Relaxed structures from a DFT study of SiMe2(NMe2)2 adsorbed on bare bixbyite Y2O3(111)

They can include metastable forms and reference structures, such as a clean host or a free molecule. Learned potentials proposed many of the starting structures, and made any amorphous part.

A slab (C6H18N2O72SiY48), relaxed in r2SCAN+rVV10 with the first 40 atoms held:
147
Lattice="14.9658 0 0 -7.4829 12.9608 0 0 0 29" pbc="T T F"
O -0.028 6.558 5
O -1.793 9.699 5
O 1.81 9.658 5.001
O 3.585 6.307 5.317
O -3.818 6.697 5.316
O 0.222 12.912 5.317
O 9.199 3.11 5.449
O 7.665 6.412 5.45
O 10.955 0.029 5.457
O 5.573 3.434 5.451
O 2.027 3.454 5.459
O 9.457 9.473 5.458
Y 7.277 2.026 5.811
Y 9.565 5.29 5.811
Y 5.596 5.64 5.811
Y -0.003 8.639 5.75
Y -1.866 5.791 5.893
Y 3.393 8.45 5.894
Y -1.538 11.675 5.894
Y 11.103 2.109 6.04
Y 3.754 2.286 6.041
Y 1.62 5.535 6.039
Y 7.582 8.562 6.041
Y -3.504 8.785 6.039
Y 1.873 11.597 6.039
Y 0.318 2.337 6.259
Y -5.621 11.512 6.259
Y 5.294 12.068 6.259
O 1.976 0.774 6.368
O 13.301 1.325 6.368
O 7.161 10.857 6.368
O 5.379 0.816 6.641
O 11.563 4.25 6.64
O 5.496 7.889 6.642
O -0.355 4.382 6.806
O 3.86 10.463 6.805
O -3.515 11.072 6.805
O -1.696 7.598 7.076
O 1.743 7.694 7.076
O -0.058 10.624 7.076
O 7.553 2.278 7.98
O 5.68 5.271 7.978
O 9.203 5.399 7.978
O 10.992 1.898 8.212
O 3.626 2.482 8.216
O 7.818 8.574 8.216
O 0.291 2.108 8.438
O 2.012 5.125 8.357
O -4.05 8.657 8.359
O -5.807 11.649 8.441
O 2.034 12.135 8.36
O 5.502 12.152 8.438
Y 2.132 0.875 8.835
Y 5.575 1.337 8.81
Y 13.133 1.409 8.819
Y 11.013 4.175 8.814
Y 5.855 7.455 8.807
Y 7.168 10.666 8.834
Y -0.003 4.332 9.018
Y 7.48 4.318 9.014
Y -3.744 10.794 9.013
Y 3.737 10.795 9.017
Y 9.11 1.182 9.224
Y 3.949 4.476 9.223
Y 1.818 7.221 9.206
Y 9.394 7.295 9.231
Y -2.134 7.746 9.212
Y 0.304 10.928 9.197
O -0.284 6.522 9.595
O 1.97 9.444 9.595
O -1.689 9.959 9.586
O -2.011 3.498 9.66
O 5.443 9.459 9.686
O -3.444 12.945 9.685
O 7.14 0.062 9.825
O 11.326 6.161 9.827
O 3.972 6.737 9.819
O 5.753 3.234 10.059
O 9.281 3.366 10.058
O 7.405 6.35 10.06
O 13.209 0.934 10.954
O 1.68 1.034 10.967
O 7.52 10.98 10.966
O 0.34 4.243 11.228
O -3.983 10.527 11.23
O 3.617 11.129 11.235
O 9.462 0.749 11.397
O 3.396 4.387 11.398
O 9.563 7.829 11.399
O 1.675 7.308 11.648
O -1.955 7.861 11.611
O 0.313 10.739 11.681
Y -0.33 6.302 11.83
Y 2.175 9.523 11.772
Y -1.872 10.081 11.761
Y -1.632 3.084 11.938
Y 7.375 0.074 11.994
Y 3.859 6.531 11.984
Y 5.594 9.999 12.004
Y -3.988 12.811 11.997
Y 11.559 0.184 12.141
Y 1.853 2.85 12.133
Y 11.215 6.406 12.057
Y 9.002 9.924 12.13
Y 9.364 3.004 12.22
Y 5.392 3.348 12.224
Y 7.684 6.608 12.222
Y 14.958 -0.001 12.293
O -2.067 5.139 12.528
O 7.295 2.226 12.595
O 9.386 5.205 12.623
O 5.76 5.523 12.598
O 3.993 8.609 12.606
O -1.984 12.119 12.59
O 3.805 1.94 12.726
O 11.375 2.329 12.74
O 7.25 8.685 12.739
O -5.701 11.894 13.047
O 5.66 11.942 13.047
O 0.01 2.09 13.051
H -3.621 9.307 13.83
H 1.407 5.477 14.002
H -0.044 4.466 14.228
H -1.907 8.963 14.173
H 1.375 7.774 14.283
N -0.329 6.562 14.5
N -3.203 7.345 14.523
C -2.931 8.782 14.508
H 11.993 4.231 14.635
C 0.492 5.341 14.602
H 9.683 7.707 14.612
C 0.5 7.697 14.939
H -0.051 8.636 14.887
H 10.16 6.074 15.078
C 10.443 7.124 15.149
Si -1.919 6.382 15.316
C -2.493 4.633 15.528
H -3.046 9.251 15.494
H 0.823 5.136 15.629
H -1.664 3.968 15.781
H 0.864 7.579 15.968
H 10.414 7.449 16.198
H 11.771 4.593 16.365
C -1.681 7.112 17.029
H -1.396 8.165 17.039
H -0.903 6.561 17.566
H -2.597 7.013 17.617

A slab (C6H18N2O72SiY48), relaxed in r2SCAN+rVV10 with the first 40 atoms held:
147
Lattice="14.9658 0 0 -7.4829 12.9608 0 0 0 29" pbc="T T F"
O -0.028 6.558 5
O -1.793 9.699 5
O 1.81 9.658 5.001
O 3.585 6.307 5.317
O -3.818 6.697 5.316
O 0.222 12.912 5.317
O 9.199 3.11 5.449
O 7.665 6.412 5.45
O 10.955 0.029 5.457
O 5.573 3.434 5.451
O 2.027 3.454 5.459
O 9.457 9.473 5.458
Y 7.277 2.026 5.811
Y 9.565 5.29 5.811
Y 5.596 5.64 5.811
Y -0.003 8.639 5.75
Y -1.866 5.791 5.893
Y 3.393 8.45 5.894
Y -1.538 11.675 5.894
Y 11.103 2.109 6.04
Y 3.754 2.286 6.041
Y 1.62 5.535 6.039
Y 7.582 8.562 6.041
Y -3.504 8.785 6.039
Y 1.873 11.597 6.039
Y 0.318 2.337 6.259
Y -5.621 11.512 6.259
Y 5.294 12.068 6.259
O 1.976 0.774 6.368
O 13.301 1.325 6.368
O 7.161 10.857 6.368
O 5.379 0.816 6.641
O 11.563 4.25 6.64
O 5.496 7.889 6.642
O -0.355 4.382 6.806
O 3.86 10.463 6.805
O -3.515 11.072 6.805
O -1.696 7.598 7.076
O 1.743 7.694 7.076
O -0.058 10.624 7.076
O 7.555 2.279 7.978
O 5.684 5.269 7.975
O 9.2 5.397 7.974
O 10.995 1.892 8.211
O 3.627 2.483 8.211
O 7.818 8.577 8.212
O 0.29 2.115 8.44
O 2.005 5.124 8.361
O -4.048 8.659 8.361
O -5.8 11.646 8.442
O 2.03 12.129 8.36
O 5.503 12.155 8.439
Y 2.132 0.874 8.825
Y 5.578 1.339 8.805
Y 13.138 1.411 8.826
Y 11.009 4.157 8.802
Y 5.855 7.456 8.803
Y 7.171 10.671 8.835
Y -0.009 4.339 9.03
Y 7.481 4.317 9.016
Y -3.722 10.792 9.028
Y 3.734 10.796 9.015
Y 9.11 1.174 9.218
Y 3.949 4.474 9.215
Y 1.819 7.222 9.207
Y 9.384 7.299 9.212
Y -2.134 7.761 9.215
Y 0.29 10.915 9.206
O -0.293 6.536 9.614
O 1.966 9.447 9.594
O -1.681 9.938 9.633
O -2.015 3.503 9.673
O 5.446 9.461 9.684
O -3.444 12.95 9.672
O 7.14 0.058 9.816
O 11.319 6.145 9.799
O 3.978 6.734 9.804
O 5.755 3.232 10.056
O 9.281 3.36 10.056
O 7.407 6.355 10.055
O 13.223 0.938 10.957
O 1.682 1.044 10.956
O 7.531 10.978 10.965
O 0.344 4.269 11.247
O -3.97 10.535 11.239
O 3.622 11.127 11.234
O 9.465 0.744 11.389
O 3.404 4.386 11.389
O 9.576 7.82 11.387
O 1.696 7.299 11.608
O -2.027 7.83 11.63
O 0.311 10.733 11.713
Y -0.325 6.341 11.841
Y 2.183 9.522 11.77
Y -1.876 10.055 11.873
Y 7.379 0.068 11.98
Y -1.62 3.094 11.971
Y 11.195 6.342 11.963
Y 3.871 6.527 11.964
Y 5.603 9.998 12.001
Y -3.99 12.827 11.962
Y 11.568 0.184 12.133
Y 1.855 2.856 12.132
Y 9.021 9.925 12.128
Y 9.364 2.991 12.22
Y 5.396 3.344 12.22
Y 7.684 6.61 12.22
Y -0.001 -0.001 12.289
O 7.296 2.216 12.596
O -2.046 5.155 12.557
O 9.377 5.198 12.593
O 5.767 5.52 12.59
O 4.003 8.602 12.601
O -1.993 12.153 12.578
O 3.804 1.946 12.724
O 11.378 2.325 12.723
O 7.262 8.688 12.731
O 0.024 2.082 13.046
O -5.687 11.902 13.043
O 5.666 11.94 13.043
H -3.956 8.964 13.901
H 1.894 7.924 14.004
H 0.718 9.262 14.095
H 1.173 5.677 14.222
H -3.725 10.706 14.192
H -2.667 5.909 14.336
N -0.1 7.35 14.409
C 1.014 8.301 14.533
N -2.026 9.5 14.585
C -3.489 9.704 14.563
H -1.654 11.563 14.728
H -0.471 5.294 14.767
C 0.341 6.019 14.858
H -3.897 7.058 14.968
C -2.898 6.644 15.121
Si -1.555 7.923 15.259
C -1.433 10.659 15.299
H -0.352 10.549 15.38
H 1.311 8.481 15.575
H -3.954 9.607 15.553
H 0.719 6.013 15.889
H -2.953 6.087 16.06
H -1.84 10.759 16.313
C -1.145 8.139 17.071
H -0.328 8.83 17.276
H -0.889 7.173 17.514
H -2.025 8.508 17.606

A slab (C6H18N2O72SiY48), relaxed in r2SCAN+rVV10 with the first 40 atoms held:
147
Lattice="14.9658 0 0 -7.4829 12.9608 0 0 0 29" pbc="T T F"
O -0.028 6.558 5
O -1.793 9.699 5
O 1.81 9.658 5.001
O 3.585 6.307 5.317
O -3.818 6.697 5.316
O 0.222 12.912 5.317
O 9.199 3.11 5.449
O 7.665 6.412 5.45
O 10.955 0.029 5.457
O 5.573 3.434 5.451
O 2.027 3.454 5.459
O 9.457 9.473 5.458
Y 7.277 2.026 5.811
Y 9.565 5.29 5.811
Y 5.596 5.64 5.811
Y -0.003 8.639 5.75
Y -1.866 5.791 5.893
Y 3.393 8.45 5.894
Y -1.538 11.675 5.894
Y 11.103 2.109 6.04
Y 3.754 2.286 6.041
Y 1.62 5.535 6.039
Y 7.582 8.562 6.041
Y -3.504 8.785 6.039
Y 1.873 11.597 6.039
Y 0.318 2.337 6.259
Y -5.621 11.512 6.259
Y 5.294 12.068 6.259
O 1.976 0.774 6.368
O 13.301 1.325 6.368
O 7.161 10.857 6.368
O 5.379 0.816 6.641
O 11.563 4.25 6.64
O 5.496 7.889 6.642
O -0.355 4.382 6.806
O 3.86 10.463 6.805
O -3.515 11.072 6.805
O -1.696 7.598 7.076
O 1.743 7.694 7.076
O -0.058 10.624 7.076
O 7.552 2.283 7.975
O 5.683 5.274 7.975
O 9.209 5.406 7.977
O 10.997 1.9 8.214
O 3.627 2.479 8.213
O 7.819 8.576 8.214
O 0.291 2.114 8.438
O 2.006 5.13 8.357
O -4.053 8.652 8.355
O -5.807 11.652 8.437
O 2.037 12.13 8.361
O 5.499 12.158 8.443
Y 2.135 0.878 8.831
Y 5.591 1.323 8.818
Y 13.134 1.414 8.83
Y 11.014 4.161 8.805
Y 5.854 7.458 8.805
Y 7.166 10.674 8.83
Y 0.002 4.324 9.015
Y 7.48 4.318 9.007
Y -3.748 10.798 9.011
Y 3.722 10.784 9.029
Y 9.1 1.172 9.222
Y 3.949 4.47 9.208
Y 1.83 7.244 9.206
Y 9.383 7.299 9.225
Y -2.141 7.764 9.196
Y 0.308 10.925 9.217
O -0.292 6.532 9.596
O 1.976 9.441 9.624
O -1.699 9.946 9.579
O -2.011 3.514 9.68
O 5.449 9.465 9.679
O -3.447 12.943 9.675
O 7.154 0.06 9.837
O 11.335 6.154 9.824
O 3.969 6.734 9.802
O 5.76 3.232 10.05
O 9.279 3.374 10.044
O 7.405 6.357 10.058
O 1.689 1.043 10.963
O 13.234 0.952 10.96
O 7.531 10.983 10.963
O 0.351 4.259 11.232
O -3.984 10.537 11.226
O 3.616 11.128 11.255
O 9.482 0.767 11.377
O 3.405 4.372 11.377
O 9.581 7.826 11.396
O 0.289 10.722 11.627
O 1.673 7.303 11.68
O -1.979 7.869 11.666
Y -0.315 6.308 11.769
Y -1.875 10.095 11.76
Y 2.178 9.538 11.867
Y -1.619 3.114 11.995
Y 11.212 6.36 11.993
Y 3.866 6.513 11.962
Y 5.61 10.008 11.978
Y -3.989 12.821 11.981
Y 7.435 0.032 12.067
Y 11.566 0.202 12.115
Y 1.865 2.85 12.139
Y 9.015 9.929 12.139
Y 9.37 3.011 12.197
Y 5.406 3.338 12.21
Y 7.684 6.615 12.222
Y 14.961 0.006 12.293
O 7.315 2.232 12.612
O -2.023 5.195 12.591
O 9.39 5.214 12.593
O 5.767 5.513 12.592
O 4.05 8.577 12.558
O -1.989 12.147 12.575
O 3.813 1.944 12.739
O 11.38 2.346 12.719
O 7.259 8.693 12.732
O 0.027 2.086 13.046
O -5.694 11.903 13.044
O 5.653 11.948 13.053
H -0.958 9.211 14.032
H 2.796 12.436 14.274
H 9.506 1.073 14.372
H 0.624 7.977 14.432
H -1.702 10.813 14.355
H 2.364 7.662 14.46
N 1.882 9.693 14.625
N 0.714 12.39 14.604
H 7.164 1.266 14.748
C 9.51 0.06 14.783
H 3.916 9.201 14.787
C -1.068 10.017 14.765
C 1.567 8.272 14.89
H 3.615 10.909 15.004
H -1.303 12.82 15.13
C 3.224 9.92 15.227
Si 0.588 10.74 15.244
C 7.172 0.294 15.251
H -1.57 9.577 15.629
H 9.813 0.142 15.836
H 1.515 8.052 15.965
H 7.386 0.446 16.316
H 3.201 9.786 16.316
C 0.704 10.812 17.109
H 0.808 9.809 17.529
H -0.202 11.246 17.536
H 1.552 11.402 17.462

A slab (C6H18N2O72SiY48), relaxed in r2SCAN+rVV10 with the first 40 atoms held:
147
Lattice="14.9658 0 0 -7.4829 12.9608 0 0 0 29" pbc="T T F"
O -0.028 6.558 5
O -1.793 9.699 5
O 1.81 9.658 5.001
O 3.585 6.307 5.317
O -3.818 6.697 5.316
O 0.222 12.912 5.317
O 9.199 3.11 5.449
O 7.665 6.412 5.45
O 10.955 0.029 5.457
O 5.573 3.434 5.451
O 2.027 3.454 5.459
O 9.457 9.473 5.458
Y 7.277 2.026 5.811
Y 9.565 5.29 5.811
Y 5.596 5.64 5.811
Y -0.003 8.639 5.75
Y -1.866 5.791 5.893
Y 3.393 8.45 5.894
Y -1.538 11.675 5.894
Y 11.103 2.109 6.04
Y 3.754 2.286 6.041
Y 1.62 5.535 6.039
Y 7.582 8.562 6.041
Y -3.504 8.785 6.039
Y 1.873 11.597 6.039
Y 0.318 2.337 6.259
Y -5.621 11.512 6.259
Y 5.294 12.068 6.259
O 1.976 0.774 6.368
O 13.301 1.325 6.368
O 7.161 10.857 6.368
O 5.379 0.816 6.641
O 11.563 4.25 6.64
O 5.496 7.889 6.642
O -0.355 4.382 6.806
O 3.86 10.463 6.805
O -3.515 11.072 6.805
O -1.696 7.598 7.076
O 1.743 7.694 7.076
O -0.058 10.624 7.076
O 7.553 2.287 7.975
O 5.679 5.273 7.98
O 9.214 5.4 7.977
O 11.001 1.9 8.213
O 3.624 2.491 8.217
O 7.818 8.577 8.216
O 0.29 2.109 8.44
O 2.01 5.131 8.363
O -4.045 8.654 8.355
O -5.81 11.648 8.444
O 2.039 12.144 8.356
O 5.503 12.15 8.442
Y 2.136 0.878 8.836
Y 5.575 1.345 8.809
Y 13.136 1.407 8.837
Y 11.02 4.16 8.809
Y 5.849 7.448 8.813
Y 7.165 10.665 8.835
Y 0.004 4.325 9.019
Y 7.484 4.317 9.012
Y -3.744 10.797 9.015
Y 3.723 10.786 9.017
Y 9.11 1.184 9.218
Y 3.948 4.492 9.23
Y 1.838 7.251 9.213
Y 9.393 7.298 9.218
Y -2.128 7.76 9.2
Y 0.301 10.936 9.196
O -0.293 6.521 9.604
O 1.959 9.468 9.562
O -1.696 9.947 9.591
O -2.008 3.503 9.685
O 5.44 9.449 9.709
O -3.441 12.944 9.679
O 7.14 0.085 9.818
O 11.344 6.153 9.819
O 3.97 6.754 9.832
O 7.423 6.352 10.042
O 5.754 3.241 10.058
O 9.286 3.363 10.056
O 13.215 0.929 10.966
O 1.691 1.036 10.966
O 7.515 10.963 10.973
O 0.366 4.252 11.232
O -3.978 10.525 11.231
O 3.647 11.083 11.249
O 9.477 0.734 11.383
O 3.404 4.395 11.414
O 9.595 7.819 11.393
O 1.677 7.368 11.599
O 0.291 10.764 11.601
O -1.96 7.861 11.677
Y -0.29 6.301 11.786
Y 2.127 9.567 11.817
Y -1.865 10.084 11.773
Y 7.38 0.076 11.987
Y -1.62 3.098 11.996
Y 11.231 6.352 11.991
Y 5.612 10.001 11.995
Y -3.98 12.809 11.995
Y 11.558 0.172 12.144
Y 3.83 6.479 12.055
Y 9.018 9.915 12.136
Y 1.866 2.845 12.153
Y 9.379 2.991 12.221
Y 5.41 3.346 12.222
Y 7.709 6.59 12.199
Y -7.48 12.958 12.284
O 7.309 2.228 12.584
O -2.011 5.18 12.572
O 9.413 5.195 12.58
O 5.788 5.53 12.56
O -1.975 12.122 12.583
O 3.823 1.938 12.714
O 11.385 2.31 12.725
O 7.24 8.661 12.687
O 3.934 8.636 12.937
O 0.027 2.073 13.04
O -5.696 11.888 13.031
O 5.678 11.913 13.042
H 2.047 11.9 14.015
H 1.448 5.257 14.104
H 0.972 6.976 14.116
H 3.693 11.189 14.125
N 2.094 9.794 14.275
N 3.03 6.644 14.382
H 0.127 10.523 14.373
C 2.668 11.123 14.505
C 1.641 6.24 14.57
H 5.89 8.373 14.71
Si 3.385 8.468 14.731
H 3.747 4.708 14.844
H 0.29 8.804 14.779
C 0.763 9.783 14.881
H 4.925 6.007 15.068
H 5.334 9.98 15.067
C 3.875 5.746 15.187
C 5.136 8.921 15.281
H 1.358 6.145 15.625
H 2.697 11.385 15.573
H 0.773 10.034 15.947
H 3.611 5.77 16.25
H 5.308 8.776 16.348
C 2.696 8.368 16.558
H 1.66 8.056 16.713
H 2.793 9.359 17.018
H 3.321 7.706 17.164
